Relaxed point defects in MgB2O4 (P21/c)

Each is one defect in a periodic cell, named by the atoms that it adds and removes. Nearby atoms may have rearranged, and its site needn't be the most stable one. Unless it was free, the lattice is the bulk crystal's, which may come from another functional.

B in place of one O atom (B33Mg16O63, charge +1), loosely relaxed in r2SCAN:
112
Lattice="7.0238 -7.374 -0.029 -7.0238 -7.374 0.029 -6.295 0 -8.5535" pbc="T T T"
O -4.702 -10.615 -8.338
O -4.737 -3.237 -8.333
O -11.607 -7.889 -8.21
O -4.391 -7.806 -8.243
O -2.972 -4.863 -8.032
O -5.223 -12.891 -7.907
O -5.263 -5.546 -7.896
Mg -6.571 -10.192 -7.757
O -9.945 -4.945 -7.843
B -4.262 -11.817 -7.586
B -1.641 -4.465 -7.586
B -4.306 -4.445 -7.587
B -8.556 -4.462 -7.514
Mg -6.169 -1.968 -7.528
B -7.825 -6.991 -7.373
B -0.867 -6.934 -7.405
B -5.114 -14.225 -7.315
Mg -10.128 -9.209 -7.301
Mg -3.097 -9.231 -7.273
B -5.023 -6.859 -7.33
O -6.39 -7.556 -6.914
O 0.53 -7.292 -6.927
O -1.713 -7.917 -6.767
O -7.94 -5.619 -6.811
O -1.152 -5.595 -6.822
O -1.607 -10.654 -6.692
O -8.591 -10.597 -6.734
O -8.735 -7.874 -6.711
O -4.252 -11.37 -6.175
O -4.275 -14.238 -6.097
O -4.186 -4.122 -6.143
B -5.873 -8.778 -5.995
O -4.359 -6.74 -6.03
O -4.831 -1.83 -6
O -6.447 -3.57 -5.837
O -6.591 -11.352 -5.73
Mg -2.895 -12.743 -5.499
B -7.858 -10.656 -5.457
B -5.345 -10.628 -5.55
B -0.809 -10.536 -5.478
Mg -2.877 -5.438 -5.401
B -5.075 -3.194 -5.437
B -1.766 -8.165 -5.326
B -8.623 -8.109 -5.276
Mg 0.288 -5.933 -5.298
B -4.28 -0.7 -5.262
B -4.575 -7.949 -5.215
Mg -6.757 -5.581 -5.203
O -3.176 -8.662 -5.106
O -7.488 -9.188 -5.048
O -0.811 -9.211 -4.87
O -2.893 -1.22 -4.879
O -1.337 -11.591 -4.551
O -1.392 -6.913 -4.591
O -8.186 -6.936 -4.509
O -1.581 -4.037 -4.514
O -5.024 -10.471 -4.102
O 2.007 -7.816 -4.031
O -4.897 -3.151 -3.995
O -4.997 -7.747 -3.817
O -3.274 -13.521 -3.675
O 1.447 -5.511 -3.688
O -5.613 -5.477 -3.555
O -3.327 -6.066 -3.533
B -1.922 -14.026 -3.286
B -1.984 -6.624 -3.255
B 2.4 -6.57 -3.296
Mg -3.514 -9.271 -3.185
Mg -6.547 -9.006 -3.175
Mg 0.471 -9.024 -3.239
B 1.495 -4.146 -3.153
B -1.18 -11.507 -3.106
B -4.646 -6.52 -3.137
B -1.225 -4.091 -3.097
Mg -3.443 -1.879 -3.05
B -5.476 -4.135 -3.03
O 0.141 -3.664 -2.76
O 0.163 -11.031 -2.686
O -1.335 -5.497 -2.574
O -1.367 -12.881 -2.546
O -2.151 -10.611 -2.473
O -1.987 -7.829 -2.437
O -2.11 -3.198 -2.367
O -1.972 -0.475 -2.432
O 2.338 -4.097 -1.94
O 2.469 -6.832 -1.85
O -4.641 -4.106 -1.829
O -5.204 -9.147 -1.702
O 1.858 -9.149 -1.731
O -4.599 -6.784 -1.685
O 0.238 -7.441 -1.572
O -6.824 -7.435 -1.549
Mg 3.842 -5.532 -1.299
B -1.14 -7.9 -1.218
Mg -3.156 -5.507 -1.197
B -1.173 -0.518 -1.188
Mg -0.041 -12.83 -1.061
B -2.061 -10.288 -1.05
B -5.451 -7.806 -1.101
B 1.629 -7.802 -1.136
B -4.711 -10.323 -1.005
B 2.366 -10.305 -1.002
Mg -0.073 -5.401 -1.014
B -2.005 -2.92 -0.931
O -1.083 -9.255 -0.718
O -3.353 -9.89 -0.574
O -1.057 -1.845 -0.596
O 3.696 -9.882 -0.536
O 5.304 -6.864 -0.294
O -1.542 -11.52 -0.244
O -1.663 -6.906 -0.246
O -1.587 -4.183 -0.242

B in place of one O atom (B33Mg16O63, charge +3), loosely relaxed in r2SCAN:
112
Lattice="7.0238 -7.374 -0.029 -7.0238 -7.374 0.029 -6.295 0 -8.5535" pbc="T T T"
O -4.675 -10.56 -8.305
O -4.569 -7.916 -8.284
O -11.439 -7.811 -8.264
O -4.7 -3.193 -8.294
O -5.2 -5.53 -7.967
O -5.2 -12.858 -7.898
O -2.916 -4.832 -7.941
O -9.954 -4.877 -7.842
Mg -6.175 -9.359 -7.695
B -4.272 -11.773 -7.556
B -4.276 -4.429 -7.58
B -1.521 -4.399 -7.594
B -8.571 -4.399 -7.539
Mg -6.219 -2.028 -7.496
B -5.066 -14.215 -7.377
B -7.779 -6.888 -7.409
B -5.079 -6.851 -7.381
B -0.821 -6.919 -7.435
Mg -10.083 -9.227 -7.332
Mg -3.026 -9.195 -7.331
O 0.574 -7.351 -7.072
O -6.434 -7.359 -6.953
O -1.024 -5.581 -6.861
O -7.972 -5.54 -6.859
O -1.661 -7.898 -6.759
O -8.467 -10.569 -6.703
O -1.54 -10.571 -6.749
O -8.713 -7.826 -6.738
O -4.181 -6.813 -6.217
O -4.338 -14.221 -6.075
O -4.188 -11.337 -6.148
O -4.191 -4.145 -6.126
O -4.846 -1.845 -6.011
O -6.427 -3.623 -5.82
O -6.488 -11.433 -5.654
Mg -2.737 -5.393 -5.659
B -0.772 -10.547 -5.498
Mg -2.925 -12.678 -5.426
B -7.744 -10.739 -5.43
B -5.266 -10.711 -5.419
B -8.826 -7.857 -5.363
Mg 0.457 -6.002 -5.357
B -5.06 -3.216 -5.434
B -1.629 -8.178 -5.334
Mg -6.756 -5.621 -5.292
B -4.331 -0.713 -5.28
B -5.967 -9.088 -5.13
B -4.065 -7.6 -5.064
O -3.059 -8.635 -5.04
O -0.712 -9.214 -4.911
O -2.903 -1.171 -4.922
O -7.318 -9.368 -4.8
O -1.358 -11.562 -4.58
O -8.245 -6.867 -4.58
O -1.281 -6.93 -4.583
O -5.336 -8.033 -4.482
O -1.557 -4.13 -4.549
O -4.91 -10.685 -3.978
O 2.035 -7.875 -4.014
O -3.524 -6.553 -3.964
O -4.849 -3.18 -3.992
O -3.258 -13.54 -3.622
O 1.464 -5.627 -3.627
O -5.605 -5.493 -3.602
B -1.892 -13.995 -3.277
B -1.991 -6.757 -3.336
B 2.431 -6.635 -3.261
Mg 0.442 -9.019 -3.249
B -1.164 -11.51 -3.13
Mg -3.515 -9.427 -3.132
B -4.668 -6.368 -3.133
B 1.518 -4.29 -3.07
B -1.325 -4.213 -3.142
Mg -3.478 -1.834 -3.063
B -5.48 -4.101 -3.04
O 0.185 -11.029 -2.737
O 0.092 -3.966 -2.661
Mg -0.157 -1.934 -2.692
O -1.305 -12.879 -2.571
O -1.77 -5.533 -2.613
O -2.1 -10.617 -2.473
O -2.012 -7.895 -2.483
O -2.03 -3.112 -2.464
O -1.846 -0.481 -2.478
O -4.54 -6.874 -1.879
O 1.79 -9.194 -1.757
O 2.516 -6.928 -1.821
O -4.659 -4.153 -1.816
O 2.313 -4.169 -1.837
O -5.328 -9.173 -1.743
O 0.203 -7.413 -1.655
O -6.802 -7.319 -1.42
B -1.169 -7.894 -1.26
B 1.583 -7.838 -1.19
Mg 3.812 -5.525 -1.229
B -1.166 -0.428 -1.155
B -5.471 -7.821 -1.12
Mg -3.175 -5.601 -1.053
Mg -0.108 -5.381 -1.058
Mg -0.06 -12.682 -0.991
B -4.73 -10.328 -0.993
B -2.026 -10.293 -1.038
B 2.349 -10.311 -1.015
B -2.017 -2.908 -0.986
O -3.361 -9.844 -0.651
O -1.072 -9.219 -0.699
O -1.011 -1.835 -0.683
O 3.702 -9.828 -0.625
O -1.582 -11.514 -0.292
O -1.687 -6.869 -0.297
O 5.208 -6.876 -0.305
O -1.621 -4.154 -0.306

B in place of one O atom (B33Mg16O63, charge +5), loosely relaxed in r2SCAN:
112
Lattice="7.0238 -7.374 -0.029 -7.0238 -7.374 0.029 -6.295 0 -8.5535" pbc="T T T"
O -4.53 -7.888 -8.253
O -11.469 -7.837 -8.266
O -4.7 -3.243 -8.287
O -4.585 -10.567 -8.216
O -5.198 -12.876 -7.908
O -5.207 -5.583 -7.874
O -2.885 -4.868 -7.925
Mg -6.448 -9.997 -7.846
O -9.938 -4.917 -7.849
B -4.239 -11.843 -7.556
B -1.52 -4.409 -7.581
B -4.26 -4.451 -7.534
B -8.584 -4.385 -7.55
Mg -6.218 -2.054 -7.497
B -5.068 -14.24 -7.373
Mg -2.998 -9.125 -7.433
B -8.103 -6.864 -7.419
B -0.79 -6.895 -7.416
Mg -10.165 -9.235 -7.34
B -4.901 -6.869 -7.346
O 0.575 -7.375 -7.057
O -7.982 -5.566 -6.851
O -1.577 -10.57 -6.756
O -1.671 -7.856 -6.759
O -0.92 -5.525 -6.82
O -8.543 -10.531 -6.715
O -8.861 -7.802 -6.719
O -6.393 -7.604 -6.654
O -4.086 -6.794 -6.192
O -4.352 -14.243 -6.069
O -4.17 -11.529 -6.065
O -4.167 -4.151 -6.091
O -6.342 -10.746 -5.971
O -4.835 -1.858 -6.01
O -6.439 -3.595 -5.851
Mg -2.648 -5.351 -5.594
B -7.749 -10.522 -5.516
B -0.794 -10.52 -5.507
Mg -2.827 -12.845 -5.427
B -6.392 -8.233 -5.445
B -5.061 -3.212 -5.423
B -5.152 -10.984 -5.31
B -1.662 -8.18 -5.341
B -8.78 -7.999 -5.27
Mg 0.518 -6.308 -5.263
B -4.332 -0.735 -5.258
Mg -6.831 -5.484 -5.228
B -4.044 -7.593 -5.051
O -7.562 -9.003 -4.979
O -3.078 -8.654 -5.033
O -0.73 -9.198 -4.92
O -2.955 -1.181 -4.837
O -1.357 -11.552 -4.58
O -5.356 -8.104 -4.576
O -1.318 -6.921 -4.593
O -8.315 -6.81 -4.573
O -1.264 -4.06 -4.584
O -4.987 -10.7 -3.987
O 1.926 -7.847 -4.041
O -4.892 -3.169 -3.973
O -3.553 -6.576 -3.941
O -3.316 -13.547 -3.6
O 1.411 -5.606 -3.619
O -5.624 -5.498 -3.583
B -1.942 -13.984 -3.257
B -1.98 -6.742 -3.328
B 2.384 -6.642 -3.254
Mg 0.41 -9.058 -3.229
B -1.195 -11.504 -3.12
Mg -3.538 -9.423 -3.138
B -4.671 -6.346 -3.103
B -1.229 -4.169 -3.138
B 1.494 -4.303 -3.004
B -5.511 -4.095 -3.02
Mg -3.496 -1.821 -2.981
O 0.154 -11.046 -2.705
O -1.76 -5.49 -2.668
Mg -7.114 -9.259 -2.646
O 0.126 -3.94 -2.557
O -1.367 -12.863 -2.549
O -2.135 -10.614 -2.47
O -2.006 -7.861 -2.471
O -1.986 -3.093 -2.503
O -1.875 -0.465 -2.457
O -4.538 -6.856 -1.854
O -5.277 -9.186 -1.75
O 2.477 -6.957 -1.826
O 2.345 -4.189 -1.834
O -4.681 -4.144 -1.799
O 1.702 -9.205 -1.695
O 0.176 -7.362 -1.582
O -6.793 -7.361 -1.475
B -1.177 -7.877 -1.246
B 1.533 -7.835 -1.152
Mg 3.788 -5.578 -1.237
B -1.168 -0.429 -1.156
B -2.054 -10.271 -1.058
B -5.453 -7.83 -1.124
Mg -3.167 -5.535 -1.11
Mg -0.086 -12.76 -1.016
B -4.713 -10.355 -0.979
B 2.34 -10.309 -1
Mg -0.092 -5.364 -0.967
B -1.999 -2.895 -1.017
O 3.705 -9.795 -0.709
O -1.099 -9.201 -0.739
O -1.017 -1.828 -0.675
O -3.364 -9.878 -0.614
O -1.73 -6.873 -0.255
O 5.261 -6.835 -0.293
O -1.633 -4.147 -0.311
O -1.49 -11.447 -0.232

B in place of one O atom (B33Mg16O63, charge -1), loosely relaxed in r2SCAN:
112
Lattice="7.0238 -7.374 -0.029 -7.0238 -7.374 0.029 -6.295 0 -8.5535" pbc="T T T"
O -11.659 -7.963 -8.253
O -4.481 -7.789 -8.286
O -4.656 -3.246 -8.271
O -4.52 -10.355 -8.201
B -5.297 -12.828 -7.991
O -5.259 -5.507 -7.893
O -2.944 -4.967 -7.889
O -9.954 -4.841 -7.879
B -8.579 -4.399 -7.554
B -1.563 -4.439 -7.6
Mg -6.173 -2.029 -7.552
B -4.268 -11.678 -7.49
Mg -6.198 -9.395 -7.54
B -4.274 -4.477 -7.531
Mg -3.079 -9.169 -7.366
B -0.815 -6.973 -7.416
B -7.864 -6.937 -7.39
B -5.136 -6.856 -7.351
B -5.207 -14.301 -7.303
Mg -10.142 -9.188 -7.304
O -6.503 -7.376 -7.05
O 0.472 -7.481 -6.917
O -0.94 -5.569 -6.901
O -1.514 -10.547 -6.784
O -8.039 -5.562 -6.818
O -8.585 -10.615 -6.725
O -8.754 -7.877 -6.694
O -1.806 -7.811 -6.719
O -4.302 -14.384 -6.088
O -4.383 -6.868 -6.079
O -4.184 -4.198 -6.08
O -4.066 -11.364 -6.029
O -4.875 -1.924 -5.982
O -4.987 -9.181 -5.944
O -6.408 -11.068 -5.838
O -6.444 -3.686 -5.78
Mg -2.902 -12.921 -5.613
B -7.787 -10.59 -5.483
B -0.796 -10.546 -5.505
Mg -2.815 -5.543 -5.525
B -5.075 -10.562 -5.397
B -5.08 -3.267 -5.406
B -4.386 -8.072 -5.25
B -1.681 -8.14 -5.283
Mg 0.318 -5.735 -5.339
B -8.661 -8.186 -5.246
Mg -6.78 -5.671 -5.229
B -4.322 -0.788 -5.245
O -7.695 -9.252 -4.904
O -0.721 -9.21 -4.922
O -3.018 -8.571 -4.886
O -2.961 -1.275 -4.863
O -1.411 -11.555 -4.599
O -1.263 -6.903 -4.562
O -1.341 -4.225 -4.581
O -8.24 -6.952 -4.524
O 1.962 -7.873 -4.008
O -5.067 -7.815 -3.956
O -4.88 -3.194 -3.968
O -4.941 -10.523 -3.948
O -3.324 -13.581 -3.745
O 1.447 -5.529 -3.683
O -3.328 -6.159 -3.641
O -5.615 -5.518 -3.548
B -1.991 -14.036 -3.323
Mg 0.436 -9.052 -3.259
B -1.965 -6.643 -3.276
B 2.383 -6.613 -3.323
B -1.239 -11.483 -3.163
Mg -6.554 -9.076 -3.229
B -4.657 -6.595 -3.225
B -1.182 -4.162 -3.134
B 1.549 -4.2 -3.073
Mg -3.492 -9.22 -3.037
B -5.483 -4.157 -3.022
Mg -3.464 -1.892 -3.01
O 0.144 -11.064 -2.747
O 0.177 -3.769 -2.679
O -1.471 -12.863 -2.608
O -1.405 -5.515 -2.551
O -2.112 -10.542 -2.478
O -2.063 -3.208 -2.487
O -1.97 -7.852 -2.45
O -2.029 -0.464 -2.443
O 2.453 -6.845 -1.868
O -4.57 -6.9 -1.776
O 2.367 -4.179 -1.841
O -4.667 -4.083 -1.795
O -5.239 -9.219 -1.715
O 1.762 -9.14 -1.73
O -6.843 -7.498 -1.681
O 0.188 -7.368 -1.531
Mg -0.109 -12.782 -1.24
B -1.187 -7.878 -1.2
B 1.571 -7.776 -1.164
Mg 3.854 -5.595 -1.2
Mg -3.236 -5.532 -1.169
B -1.17 -0.537 -1.24
B -5.497 -7.853 -1.14
B -4.687 -10.348 -0.975
B -2.036 -10.294 -1.013
B 2.357 -10.255 -0.983
Mg -0.084 -5.355 -1.029
B -1.976 -2.919 -1.036
O 3.745 -9.779 -0.702
O -1.058 -9.233 -0.653
O -1.009 -1.884 -0.682
O -3.349 -9.832 -0.594
O -1.701 -11.554 -0.341
O -1.81 -6.898 -0.271
O 5.274 -6.949 -0.305
O -1.601 -4.169 -0.299

B in place of one O atom (B33Mg16O63, charge -3), loosely relaxed in r2SCAN:
112
Lattice="7.0238 -7.374 -0.029 -7.0238 -7.374 0.029 -6.295 0 -8.5535" pbc="T T T"
O -11.667 -7.99 -8.295
O -4.424 -7.703 -8.305
O -4.713 -3.233 -8.264
O -4.469 -10.319 -8.201
O -3.018 -4.923 -7.956
B -5.361 -12.702 -7.918
Mg -6.415 -10.628 -7.862
O -5.293 -5.499 -7.874
O -9.817 -4.738 -7.724
B -1.688 -4.466 -7.576
B -4.329 -4.468 -7.533
B -8.445 -4.346 -7.522
Mg -6.28 -2.056 -7.52
B -5.223 -14.226 -7.41
B -4.239 -11.659 -7.443
B -0.871 -6.985 -7.393
Mg -10.164 -9.141 -7.321
Mg -3.16 -9.109 -7.338
B -7.756 -6.939 -7.331
B -5.117 -6.865 -7.315
O 0.439 -7.49 -6.994
O -6.44 -7.296 -6.856
O -8.603 -10.599 -6.754
O -1.362 -10.475 -6.76
O -1.107 -5.585 -6.84
O -7.942 -5.525 -6.789
O -1.799 -7.857 -6.696
O -8.757 -7.819 -6.688
O -4.332 -14.349 -6.132
O -4.278 -6.855 -6.083
O -4.171 -4.186 -6.085
O -4.091 -11.351 -5.972
O -4.904 -9.152 -5.962
O -4.905 -1.911 -5.991
Mg 0.693 -5.613 -5.769
O -6.455 -10.96 -5.75
O -6.41 -3.722 -5.66
Mg -2.828 -12.865 -5.633
B -7.851 -10.544 -5.442
B -5.054 -10.461 -5.377
B -0.75 -10.528 -5.445
Mg -2.76 -5.529 -5.441
B -5.06 -3.259 -5.38
B -8.683 -8.136 -5.254
B -4.343 -8.061 -5.252
Mg -6.645 -5.772 -5.271
B -4.363 -0.749 -5.275
B -1.661 -8.12 -5.23
O -7.761 -9.198 -4.892
O -0.68 -9.187 -4.872
O -2.994 -1.221 -4.894
O -2.992 -8.559 -4.817
O -1.446 -11.51 -4.584
O -1.481 -4.126 -4.582
O -8.25 -6.908 -4.519
O -1.265 -6.899 -4.543
O -5.098 -7.767 -4.007
O 1.941 -7.826 -4.04
O -4.813 -3.19 -3.956
O -4.901 -10.453 -3.934
O -3.323 -13.54 -3.762
O 1.462 -5.473 -3.779
O -3.308 -6.155 -3.612
O -5.593 -5.495 -3.519
B 2.357 -6.562 -3.37
B -2.002 -14.002 -3.329
Mg -6.554 -9.065 -3.309
B -1.229 -11.46 -3.162
Mg 0.42 -8.947 -3.206
B -4.626 -6.582 -3.237
B -1.936 -6.617 -3.233
B -1.179 -4.158 -3.15
B 1.516 -4.166 -3.126
Mg -3.434 -1.921 -3.053
Mg -3.493 -9.153 -2.986
B -5.48 -4.125 -3.007
O 0.145 -10.996 -2.787
O 0.17 -3.676 -2.826
O -1.464 -12.844 -2.595
O -1.283 -5.508 -2.603
O -2.155 -10.552 -2.479
O -2.073 -0.444 -2.456
O -1.945 -7.845 -2.395
O -2.054 -3.216 -2.447
O 2.417 -6.794 -1.913
O 2.302 -4.175 -1.851
O -4.565 -7.046 -1.838
O -4.664 -4.037 -1.789
O -5.352 -9.262 -1.726
O 1.863 -9.106 -1.743
O -6.882 -7.482 -1.69
O 0.211 -7.462 -1.563
B -1.212 -0.541 -1.26
B -5.559 -7.924 -1.174
B 1.602 -7.76 -1.159
Mg 3.775 -5.559 -1.241
Mg -0.273 -12.929 -1.065
B -1.156 -7.93 -1.149
B -4.775 -10.363 -0.983
B -2.107 -10.288 -1.041
B 2.419 -10.219 -0.975
B -1.947 -2.937 -1.017
Mg -0.26 -5.499 -0.928
O -1.013 -1.843 -0.697
O -3.413 -9.807 -0.64
O 3.788 -9.794 -0.646
O -1.086 -9.311 -0.641
Mg -4.32 -5.617 -0.636
O -1.784 -11.555 -0.331
O 5.234 -6.923 -0.312
O -1.654 -6.924 -0.205
O -1.463 -4.093 -0.234

B in place of one O atom (B33Mg16O63, charge +2, atomic moments summing to 0.6 μB), loosely relaxed in r2SCAN:
112
Lattice="7.0238 -7.374 -0.029 -7.0238 -7.374 0.029 -6.295 0 -8.5535" pbc="T T T"
O -4.7 -3.2 -8.28
O -4.642 -10.598 -8.244
O -11.583 -7.883 -8.219
O -4.5 -7.809 -8.238
O -2.933 -4.857 -7.966
O -5.219 -12.893 -7.899
O -5.234 -5.507 -7.895
O -9.946 -4.932 -7.916
Mg -6.534 -10.175 -7.809
B -4.233 -11.861 -7.588
B -4.28 -4.418 -7.554
B -1.583 -4.445 -7.579
B -8.591 -4.411 -7.549
Mg -6.193 -1.993 -7.511
B -7.877 -6.908 -7.375
B -0.84 -6.925 -7.411
B -5.107 -14.241 -7.319
Mg -10.138 -9.202 -7.305
Mg -3.098 -9.174 -7.344
B -5.022 -6.809 -7.331
O 0.537 -7.319 -6.944
O -1.732 -7.879 -6.783
O -6.484 -7.339 -6.794
O -8.022 -5.552 -6.812
O -1.063 -5.568 -6.823
O -8.498 -10.572 -6.737
O -1.624 -10.605 -6.729
O -8.782 -7.821 -6.725
O -4.285 -14.254 -6.086
O -4.14 -11.513 -6.105
O -4.334 -6.792 -6.057
O -4.183 -4.126 -6.107
B -6.142 -8.586 -6.049
O -4.838 -1.839 -5.988
O -6.423 -11.238 -5.781
O -6.46 -3.56 -5.846
Mg -2.767 -12.875 -5.497
B -7.767 -10.61 -5.482
B -0.837 -10.526 -5.496
B -1.787 -8.168 -5.35
Mg -2.86 -5.451 -5.43
B -5.085 -3.195 -5.42
B -5.131 -11.036 -5.301
B -8.675 -8.06 -5.3
B -4.576 -8.019 -5.271
Mg 0.264 -5.966 -5.278
B -4.299 -0.716 -5.255
Mg -6.76 -5.557 -5.239
O -7.414 -9.111 -5.115
O -3.206 -8.707 -5.143
O -0.836 -9.203 -4.886
O -2.889 -1.236 -4.879
O -1.352 -11.582 -4.566
O -1.423 -6.917 -4.606
O -1.445 -4.037 -4.557
O -8.243 -6.894 -4.539
O -4.88 -10.628 -4.014
O 2.002 -7.844 -4.016
O -4.919 -3.157 -3.975
O -5.029 -7.791 -3.875
O -3.302 -13.535 -3.656
O -3.345 -6.065 -3.561
O 1.405 -5.553 -3.628
O -5.634 -5.495 -3.569
B -1.946 -14.017 -3.275
B -2.001 -6.615 -3.271
B 2.393 -6.607 -3.272
Mg -3.49 -9.242 -3.165
Mg 0.45 -9.049 -3.249
B -4.664 -6.543 -3.183
B -1.203 -11.506 -3.117
Mg -6.617 -8.964 -3.103
B -1.191 -4.087 -3.115
B 1.501 -4.213 -3.037
B -5.503 -4.15 -3.028
Mg -3.464 -1.866 -3.023
O 0.168 -3.648 -2.756
O 0.141 -11.047 -2.693
O -1.389 -12.88 -2.552
O -1.338 -5.484 -2.6
O -2.163 -10.604 -2.476
O -2.014 -7.809 -2.439
O -2.093 -3.19 -2.418
O -1.945 -0.481 -2.449
O 2.478 -6.889 -1.831
O 2.306 -4.166 -1.832
O -4.692 -4.122 -1.801
O -5.196 -9.172 -1.704
O 1.773 -9.177 -1.696
O -4.592 -6.815 -1.733
O -6.812 -7.44 -1.554
O 0.212 -7.419 -1.602
Mg 3.828 -5.559 -1.251
B -1.155 -7.88 -1.228
Mg -3.176 -5.502 -1.248
B -1.166 -0.511 -1.189
Mg -0.036 -12.83 -1.086
B -2.056 -10.285 -1.056
B -5.433 -7.815 -1.107
B 1.571 -7.811 -1.138
B -4.701 -10.332 -0.969
B 2.348 -10.308 -0.993
Mg -0.106 -5.411 -0.989
B -2.001 -2.907 -0.972
O -1.087 -9.232 -0.733
O -3.342 -9.897 -0.562
O 3.693 -9.841 -0.61
O -1.05 -1.843 -0.618
O -1.518 -11.512 -0.256
O 5.308 -6.859 -0.3
O -1.595 -4.157 -0.269
O -1.657 -6.865 -0.249

B in place of one O atom (B33Mg16O63, charge +4, atomic moments summing to 0.5 μB), loosely relaxed in r2SCAN:
112
Lattice="7.0238 -7.374 -0.029 -7.0238 -7.374 0.029 -6.295 0 -8.5535" pbc="T T T"
O -4.614 -7.874 -8.263
O -11.475 -7.824 -8.267
O -4.709 -3.207 -8.298
O -4.62 -10.57 -8.226
O -2.914 -4.84 -7.97
O -5.206 -12.868 -7.889
O -5.216 -5.538 -7.917
O -9.947 -4.908 -7.849
Mg -6.472 -10.027 -7.738
B -4.241 -11.828 -7.555
B -4.278 -4.426 -7.565
B -1.558 -4.422 -7.6
B -8.584 -4.383 -7.528
Mg -6.232 -2.038 -7.481
B -5.071 -14.234 -7.356
Mg -3.062 -9.122 -7.374
B -0.816 -6.921 -7.419
B -4.981 -6.833 -7.353
Mg -10.137 -9.188 -7.336
B -7.873 -6.89 -7.335
O 0.57 -7.34 -7.033
O -1.657 -7.896 -6.751
O -1.019 -5.56 -6.83
O -8.006 -5.531 -6.82
O -8.521 -10.558 -6.726
O -1.584 -10.565 -6.735
O -8.774 -7.818 -6.721
O -6.444 -7.306 -6.643
O -4.075 -6.802 -6.235
O -4.315 -14.245 -6.079
O -4.157 -11.483 -6.071
O -4.18 -4.141 -6.114
O -4.842 -1.848 -6.008
O -6.443 -11.166 -5.826
O -6.438 -3.599 -5.845
B -6.251 -8.429 -5.653
Mg -2.722 -5.366 -5.59
Mg -2.794 -12.859 -5.471
B -7.789 -10.601 -5.481
B -0.792 -10.536 -5.494
B -5.069 -3.207 -5.427
B -5.171 -11.024 -5.288
B -1.646 -8.183 -5.324
B -8.72 -8.037 -5.286
Mg 0.397 -6.022 -5.344
B -4.31 -0.728 -5.264
Mg -6.8 -5.555 -5.237
B -4.063 -7.588 -5.071
O -7.506 -9.1 -5.029
O -3.072 -8.636 -5.023
O -0.731 -9.213 -4.894
O -2.917 -1.217 -4.878
O -1.343 -11.566 -4.563
O -5.365 -8.028 -4.611
O -8.285 -6.856 -4.555
O -1.305 -6.924 -4.57
O -1.437 -4.07 -4.558
O -4.969 -10.664 -3.988
O 2.006 -7.864 -4.018
O -4.889 -3.167 -3.976
O -3.542 -6.551 -3.943
O -3.298 -13.533 -3.61
O 1.425 -5.595 -3.644
O -5.619 -5.483 -3.576
B -1.928 -13.995 -3.27
B -1.986 -6.745 -3.31
B 2.399 -6.635 -3.267
Mg 0.454 -9.029 -3.246
B -1.18 -11.505 -3.112
Mg -3.526 -9.411 -3.142
B -4.671 -6.343 -3.112
B -1.289 -4.164 -3.122
B 1.486 -4.284 -3.021
B -5.501 -4.09 -3.011
Mg -3.498 -1.823 -3.018
O 0.164 -11.035 -2.688
Mg -7.091 -9.218 -2.731
O -1.753 -5.499 -2.627
O 0.102 -3.913 -2.616
O -1.356 -12.871 -2.548
O -2.126 -10.613 -2.462
O -2.025 -3.096 -2.466
O -1.878 -0.478 -2.461
O -2.039 -7.854 -2.431
O -4.545 -6.85 -1.857
O -5.281 -9.169 -1.759
O 2.47 -6.922 -1.823
O 2.323 -4.17 -1.843
O -4.664 -4.138 -1.796
O 1.754 -9.196 -1.706
O 0.184 -7.407 -1.667
O -6.8 -7.354 -1.472
Mg 3.794 -5.559 -1.265
B -1.151 -7.884 -1.229
B 1.535 -7.83 -1.166
B -1.172 -0.442 -1.158
B -5.463 -7.821 -1.126
Mg -3.146 -5.59 -1.064
Mg -0.073 -12.749 -1.018
B -4.721 -10.333 -0.986
B -2.044 -10.269 -1.047
B 2.352 -10.305 -0.989
Mg -0.118 -5.381 -1
B -2.008 -2.89 -0.985
O -1.086 -9.212 -0.7
O -1.012 -1.828 -0.668
O -3.362 -9.866 -0.619
O 3.703 -9.804 -0.638
O 5.245 -6.855 -0.293
O -1.628 -4.143 -0.29
O -1.503 -11.469 -0.235
O -1.609 -6.858 -0.22
